Relaxed structures from a DFT study of a free-standing (111) film of 8 cation layers cut from monoclinic (P21/c) Hf0.5Zr0.5O2; Hf and Zr in alternate planes, with 4 H2O taken up on each face per 49 Å² cell

They can include metastable forms, forms that only their symmetry keeps from distorting, and reference structures, such as a clean host or a free molecule. Many lattices were held, and may come from another functional. Learned potentials proposed many of the starting structures, and made any amorphous part.

A film (16 H, 16 Hf, 72 O and 16 Zr atoms), relaxed in r2SCAN+rVV10:
120
Lattice="7.2949 0 0 -3.1298 6.7151 0 0 0 38.9" pbc="T T F"
H 4.13 1.548 7.013
H 4.04 0.009 7.056
O 4.659 0.75 7.149
H 3.415 4.964 7.192
O 1.733 2.32 7.348
H 0.89 2.827 7.253
H 2.452 2.986 7.313
H -1.459 3.658 7.557
O 3.893 4.28 7.675
H -1.846 5.772 7.786
O -0.586 3.465 7.938
H -0.467 1.966 8.32
O -1.106 6.138 8.295
O -0.296 1.074 8.775
O 1.651 5.36 8.765
O 3.573 2.056 9.234
Zr 5.073 0.568 9.514
Zr 1.745 1.164 9.47
Hf -0.15 4.641 9.621
Hf 3.223 4.164 9.677
O 1.291 3.175 10.081
O 5.213 4.284 10.228
O 0.053 6.578 10.499
O 3.051 5.941 10.746
O 5.56 1.651 11.218
O 1.115 0.965 11.474
O 3.278 3.353 11.695
O -0.118 4.38 11.856
Zr 5.259 3.411 12.213
Zr 1.391 2.939 12.343
Hf 6.535 0.247 12.479
Hf -0.486 6.458 12.566
O -2.38 5.521 12.925
O 1.499 6.549 13.075
O -0.47 2.201 13.345
O 2.375 1.475 13.613
O 1.873 3.965 14.044
O 4.674 3.249 14.298
O -0.405 5.565 14.501
O 3.458 6.687 14.698
Zr 1.564 5.706 15.077
Zr -2.324 5.221 15.15
Hf 2.822 2.539 15.311
Hf 6.226 2.055 15.381
O 4.321 1.092 15.748
O 0.906 2.176 15.924
O 3.111 4.504 16.177
O -1.361 3.772 16.446
O -1.82 6.275 16.842
O 0.958 5.545 17.134
O 6.301 1.138 17.321
O 2.876 2.275 17.524
Zr 0.97 1.29 17.897
Zr 4.383 0.809 17.981
Hf -0.9 4.843 18.133
Hf 2.506 4.354 18.213
O 0.598 3.394 18.578
O 4.479 4.493 18.752
O 2.518 0.092 19
O 2.21 6.074 19.277
O 4.888 1.866 19.665
O 0.368 1.133 19.959
O 2.583 3.441 20.147
O -0.844 4.579 20.351
Zr 4.546 3.597 20.723
Zr 0.662 3.112 20.806
Hf 5.805 0.43 20.959
Hf -1.211 6.66 21.039
O 4.173 5.698 21.405
O 3.891 0.082 21.579
O 6.094 2.395 21.824
O 1.623 1.666 22.101
O 1.169 4.17 22.494
O 3.941 3.436 22.781
O -1.137 5.754 22.975
O 5.859 0.166 23.182
Zr 4.237 5.416 23.629
Zr 0.827 5.895 23.556
Hf 2.089 2.735 23.787
Hf 5.491 2.245 23.857
O 3.59 1.287 24.229
O 0.173 2.376 24.399
O 2.378 4.691 24.664
O 5.22 3.975 24.901
O -2.568 6.467 25.327
O 0.225 5.736 25.611
O 5.566 1.382 25.819
O 2.134 2.455 26.003
Zr 0.244 1.496 26.369
Zr 3.652 0.994 26.455
Hf -1.628 5.016 26.596
Hf 1.797 4.532 26.724
O -0.126 3.595 27.078
O 3.78 4.599 27.219
O 1.772 0.263 27.481
O 1.53 6.288 27.717
O 4.047 2.007 28.18
O -0.295 1.372 28.458
O 1.849 3.643 28.687
O -1.535 4.795 28.85
Zr -0.094 3.326 29.337
Zr 3.831 3.796 29.273
Hf 5.125 0.669 29.4
Hf 1.144 0.072 29.459
O 3.481 5.916 29.689
O 3.194 0.176 30.109
O 5.396 2.58 30.192
H 0.238 6.031 30.602
O 0.869 1.771 30.656
O 0.384 4.5 31.02
H 1.563 2.078 31.25
O 3.204 3.816 31.327
H 1.266 4.31 31.388
O -1.939 5.68 31.542
H 4.621 5.026 31.608
O 5.457 0.392 31.734
H -1.102 5.168 31.664
H 3.621 3.098 31.818
H 2.789 6.258 31.819
H 6.131 1.073 31.887

A film (16 H, 16 Hf, 72 O and 16 Zr atoms), relaxed in r2SCAN+rVV10:
120
Lattice="7.2949 0 0 -3.1298 6.7151 0 0 0 39.2" pbc="T T F"
H 1.237 1.374 7.018
H 4.16 0.001 7.327
O 4.626 0.843 7.444
H 3.94 1.531 7.455
O 1.619 2.109 7.512
H 3.454 4.893 7.452
H 0.879 2.779 7.553
H -1.367 3.707 7.797
O 4.11 4.586 8.084
O -0.511 3.497 8.206
H -1.982 5.679 8.27
O -1.167 6.148 8.619
H -0.48 2.029 8.67
O 1.649 5.383 9.034
O -0.327 1.127 9.113
O 3.54 2.077 9.493
Zr 5.065 0.582 9.807
Zr 1.736 1.159 9.788
Hf 3.229 4.18 9.945
Hf -0.145 4.668 9.916
O 1.291 3.189 10.342
O 5.228 4.26 10.519
O 0.064 6.596 10.811
O 3.056 5.951 11.03
O 5.526 1.646 11.529
O 1.111 0.977 11.779
O 3.274 3.376 11.981
O -0.112 4.387 12.149
Zr 5.259 3.418 12.502
Zr 1.398 2.954 12.636
Hf 6.529 0.251 12.773
Hf -0.484 6.465 12.872
O -2.377 5.528 13.218
O 1.502 6.54 13.377
O -0.471 2.206 13.637
O 2.386 1.487 13.904
O 1.869 3.966 14.346
O 4.674 3.256 14.593
O -0.405 5.573 14.802
O 3.46 6.69 14.994
Zr -2.324 5.224 15.445
Zr 1.567 5.709 15.377
Hf 2.825 2.544 15.61
Hf 6.228 2.059 15.674
O 4.323 1.096 16.044
O 0.908 2.175 16.219
O 3.112 4.508 16.475
O -1.358 3.775 16.741
O -1.823 6.276 17.14
O 0.958 5.549 17.432
O 6.301 1.143 17.617
O 2.876 2.277 17.821
Zr 0.97 1.292 18.193
Zr 4.384 0.813 18.278
Hf -0.9 4.845 18.43
Hf 2.506 4.357 18.511
O 0.599 3.396 18.874
O 4.48 4.493 19.049
O 2.518 0.094 19.297
O 2.211 6.076 19.574
O 4.888 1.868 19.963
O 0.367 1.135 20.255
O 2.582 3.444 20.445
O -0.845 4.581 20.648
Zr 4.546 3.598 21.02
Zr 0.662 3.113 21.102
Hf 5.805 0.432 21.258
Hf -1.212 6.662 21.336
O 4.173 5.7 21.702
O 3.89 0.083 21.877
O 6.093 2.397 22.122
O 1.622 1.667 22.396
O 1.166 4.171 22.792
O 3.94 3.437 23.079
O -1.139 5.757 23.273
O 5.857 0.166 23.479
Zr 4.235 5.416 23.926
Zr 0.825 5.896 23.853
Hf 2.087 2.736 24.085
Hf 5.489 2.246 24.155
O 3.588 1.288 24.526
O 0.171 2.375 24.697
O 2.376 4.691 24.961
O 5.219 3.976 25.198
O -2.571 6.467 25.625
O 0.223 5.736 25.908
O 5.563 1.383 26.117
O 2.131 2.455 26.301
Zr 0.242 1.496 26.667
Zr 3.65 0.994 26.753
Hf -1.63 5.017 26.893
Hf 1.794 4.532 27.021
O -0.128 3.595 27.375
O 3.778 4.597 27.515
O 1.77 0.262 27.779
O 1.529 6.288 28.013
O 4.043 2.006 28.479
O -0.297 1.372 28.755
O 1.846 3.645 28.985
O -1.537 4.794 29.147
Zr -0.096 3.325 29.634
Zr 3.828 3.795 29.569
Hf 5.123 0.669 29.698
Hf 1.142 0.072 29.757
O 3.479 5.915 29.986
O 3.193 0.172 30.405
O 5.395 2.58 30.49
H 0.236 6.027 30.898
O 0.87 1.771 30.952
O 0.379 4.498 31.32
H 1.566 2.082 31.542
O 3.2 3.809 31.622
H 1.261 4.308 31.689
O -1.942 5.678 31.838
H 4.619 5.025 31.904
O 5.454 0.395 32.028
H -1.105 5.167 31.961
H 3.621 3.094 32.113
H 2.792 6.265 32.118
H 6.121 1.082 32.182

A film (16 H, 16 Hf, 72 O and 16 Zr atoms), relaxed in r2SCAN+rVV10:
120
Lattice="7.2949 0 0 -3.1298 6.7151 0 0 0 39.5" pbc="T T F"
H 1.234 1.385 7.016
H 4.154 0.012 7.329
O 4.622 0.852 7.447
H 3.937 1.543 7.458
O 1.617 2.12 7.51
H 3.453 4.899 7.452
H 0.877 2.789 7.552
H -1.368 3.716 7.799
O 4.109 4.593 8.086
O -0.512 3.506 8.207
H -1.982 5.688 8.268
O -1.166 6.157 8.616
H -0.483 2.039 8.67
O 1.648 5.391 9.036
O -0.33 1.136 9.113
O 3.537 2.085 9.496
Zr 5.063 0.59 9.808
Zr 1.733 1.167 9.787
Hf 3.228 4.188 9.947
Hf -0.146 4.676 9.917
O 1.289 3.197 10.344
O 5.227 4.268 10.52
O 0.062 6.604 10.812
O 3.056 5.96 11.03
O 5.523 1.653 11.532
O 1.11 0.984 11.779
O 3.272 3.386 11.984
O -0.114 4.393 12.152
Zr 5.257 3.425 12.504
Zr 1.397 2.959 12.638
Hf 6.529 0.257 12.775
Hf -0.485 6.471 12.874
O -2.378 5.535 13.221
O 1.502 6.543 13.378
O -0.471 2.211 13.639
O 2.387 1.493 13.904
O 1.867 3.97 14.35
O 4.674 3.261 14.596
O -0.406 5.581 14.806
O 3.459 6.693 14.997
Zr -2.324 5.228 15.45
Zr 1.567 5.712 15.38
Hf 2.825 2.547 15.612
Hf 6.228 2.063 15.676
O 4.324 1.1 16.045
O 0.909 2.174 16.221
O 3.113 4.51 16.479
O -1.354 3.779 16.742
O -1.824 6.275 17.147
O 0.96 5.55 17.435
O 6.301 1.149 17.621
O 2.877 2.277 17.825
Zr 0.971 1.293 18.197
Zr 4.385 0.813 18.28
Hf -0.897 4.845 18.435
Hf 2.508 4.357 18.515
O 0.602 3.396 18.878
O 4.483 4.487 19.053
O 2.521 0.092 19.302
O 2.218 6.077 19.575
O 4.886 1.864 19.971
O 0.371 1.133 20.26
O 2.584 3.448 20.451
O -0.842 4.577 20.655
Zr 4.55 3.595 21.024
Zr 0.666 3.11 21.108
Hf 5.808 0.427 21.263
Hf -1.207 6.658 21.342
O 4.178 5.697 21.708
O 3.896 0.072 21.883
O 6.098 2.39 22.127
O 1.633 1.666 22.398
O 1.165 4.163 22.803
O 3.945 3.432 23.085
O -1.136 5.758 23.283
O 5.861 0.158 23.488
Zr 4.24 5.409 23.933
Zr 0.83 5.887 23.866
Hf 2.093 2.729 24.092
Hf 5.494 2.239 24.16
O 3.594 1.281 24.534
O 0.18 2.356 24.699
O 2.383 4.679 24.971
O 5.233 3.97 25.201
O -2.575 6.447 25.642
O 0.231 5.726 25.922
O 5.568 1.387 26.121
O 2.136 2.441 26.312
Zr 0.249 1.48 26.666
Zr 3.665 0.984 26.764
Hf -1.628 4.995 26.909
Hf 1.803 4.519 27.035
O -0.128 3.58 27.389
O 3.79 4.568 27.535
O 1.783 0.242 27.783
O 1.574 6.287 28.005
O 4.047 1.988 28.503
O -0.302 1.337 28.748
O 1.839 3.663 28.997
O -1.532 4.773 29.198
Zr -0.091 3.285 29.641
Zr 3.829 3.769 29.609
Hf 5.137 0.642 29.71
Hf 1.158 0.067 29.752
O 3.513 5.885 30.054
O 3.231 0.109 30.373
O 5.411 2.547 30.525
O 0.957 1.765 30.929
H 0.258 5.952 30.854
H 1.762 2.242 31.286
O 0.297 4.46 31.361
O 2.932 3.373 31.489
H 1.152 4.246 31.771
O 5.494 0.363 32.047
H -1.067 5.189 31.963
O -1.831 5.839 31.971
H 3.068 6.407 32.033
H 3.594 3.079 32.123
H 5.929 1.218 32.187
H -1.503 6.587 32.484
